EuRu2SiP (I4mm)

EuRu2SiP was modelled from SrRu2SiP (I4mm; itself a constructed crystal) by replacing Sr by Eu.

Structure relaxed by PBEsol in the program VASP. Also run on that structure: TASK (VASP). Relaxed separately: the machine-learned potential PET-OMat-S.

Computing times, on virtual CPUs of a shared Intel Xeon server
Method | k-points | One run
PBEsol (VASP) | 10×10×10 | 2.8 min on 4 CPUs
TASK (VASP) | 10×10×10 | 56 min on 2 CPUs
r2SCAN (VASP) | 10×10×10 | 5.6 min on 6 CPUs
PET-OMat-S | n/a | under 1 s on 1 CPU
One run is the wall time to compute the 5-atom cell from scratch, at fixed geometry with those k-points, plus any analysis of its bands, orbitals and charges, which differs between methods.

The formation energy's elemental references include orthorhombic P. PBEsol: Without U the 4f levels lie too near the Fermi level. TASK: Without U the 4f levels lie too near the Fermi level. TASK is a meta-GGA for band gaps, whose exchange depends strongly on the kinetic energy density, with LDA correlation. The density of states is a broadened average over interpolated bands, and can be 20% or more from the value at the Fermi level itself. Bulk EuRu2SiP was computed with parallel spins. At its relaxed geometry under PBEsol, the lower of two antiparallel starts ends within 15 meV per magnetic atom, so the true order is left open.

data_EuRu2SiP
_symmetry_space_group_name_H-M 'I4mm'
_symmetry_Int_Tables_number 107
_cell_length_a 4.089
_cell_length_b 4.089
_cell_length_c 9.752
_cell_angle_alpha 90
_cell_angle_beta 90
_cell_angle_gamma 90
loop_
_atom_site_label
_atom_site_fract_x
_atom_site_fract_y
_atom_site_fract_z
Si1 0 0 0.6341
P1 0 0 0.3698
Eu1 0 0 0.0019
Ru1 0 0.5 0.2567

Property | PBEsol | PET-OMat-S | TASK
Formation energy (eV/atom) | −0.967 | −0.887 | n/a
Spin moment per atom (μB) | 1.34 | n/a | 1.37
Volume per atom (Å³) | 16.30 | 17.14 | n/a
Bulk modulus (GPa) | n/a | 105 | n/a
Density of states at E_F (states/eV per atom) | 1.17 | n/a | 0.76

It has no band gap in PBEsol, and the states at the Fermi level are mainly Eu f. The hybrid HSE06 in the program VASP has no result, as it failed a test of convergence.

At 0 K, PET-OMat-S finds no imaginary vibration in a supercell of 40 atoms.